Relaxed point defects in Ni3Ge (Pm-3m)

Each is one defect in a periodic cell, named by the atoms that it adds and removes. Nearby atoms may have rearranged, and its site needn't be the most stable one. Unless it was free, the lattice is the bulk crystal's, which may come from another functional.

One interstitial B atom (BGe16Ni48), relaxed in r2SCAN with the lattice free:
65
Lattice="-7.0958 -7.0958 0 0 7.0958 -7.0958 0 -7.0958 -7.0958" pbc="T T T"
B -5.319 -5.322 -12.421
Ni -3.536 -1.767 -12.421
Ni -1.778 -0.01 -12.421
Ni -5.319 -5.322 -10.55
Ge -3.511 -3.514 -10.612
Ni -5.319 -1.767 -10.637
Ni -1.772 -1.774 -10.644
Ge -0.032 -0.034 -10.612
Ni -1.778 1.774 -10.637
Ni -5.319 -7.106 -8.866
Ni -3.536 -5.322 -8.866
Ni -5.319 -3.538 -8.866
Ni -1.772 -3.545 -8.873
Ni -3.543 -1.774 -8.873
Ni 0 -1.774 -8.873
Ni -5.319 -0.01 -8.88
Ni -1.772 -0.002 -8.873
Ni -3.536 1.774 -8.88
Ni -0.007 1.774 -8.866
Ni -5.319 -8.863 -7.108
Ge -7.088 -7.091 -7.093
Ge -3.551 -7.091 -7.093
Ni -5.319 -5.322 -7.1
Ni -1.778 -5.322 -7.108
Ge -7.088 -3.553 -7.093
Ge -3.551 -3.553 -7.093
Ge -0.032 -3.514 -7.133
Ni -5.319 -1.781 -7.108
Ni -1.772 -1.774 -7.101
Ge -3.511 -0.034 -7.133
Ni -1.765 1.774 -7.108
Ni -5.319 -10.547 -5.325
Ni -5.319 -7.097 -5.325
Ni -7.094 -5.322 -5.325
Ni -3.544 -5.322 -5.325
Ni -0.094 -5.322 -5.325
Ni -5.319 -3.547 -5.325
Ni -1.778 -3.538 -5.325
Ni -3.536 -1.781 -5.325
Ni -0.007 -1.767 -5.325
Ni -5.319 -0.096 -5.325
Ni -1.765 -0.01 -5.325
Ni -3.449 1.774 -5.325
Ni -1.765 3.558 -5.325
Ni -0.007 5.315 -5.325
Ge -7.088 -7.091 -3.556
Ge -3.551 -7.091 -3.556
Ge -7.088 -3.553 -3.556
Ge -3.551 -3.553 -3.556
Ni -5.319 -5.322 -3.55
Ge -0.032 -3.514 -3.516
Ni -5.319 -1.781 -3.541
Ni -1.772 -1.774 -3.548
Ge -3.511 -0.034 -3.516
Ni -1.765 1.774 -3.541
Ni -5.319 -3.538 -1.784
Ni -1.772 -3.545 -1.777
Ni -3.543 -1.774 -1.777
Ni 0 -1.774 -1.777
Ni -1.772 -0.002 -1.777
Ni -0.007 1.774 -1.784
Ni -5.319 -5.322 -0.099
Ge -3.511 -3.514 -0.037
Ni -1.772 -1.774 -0.005
Ge -0.032 -0.034 -0.037
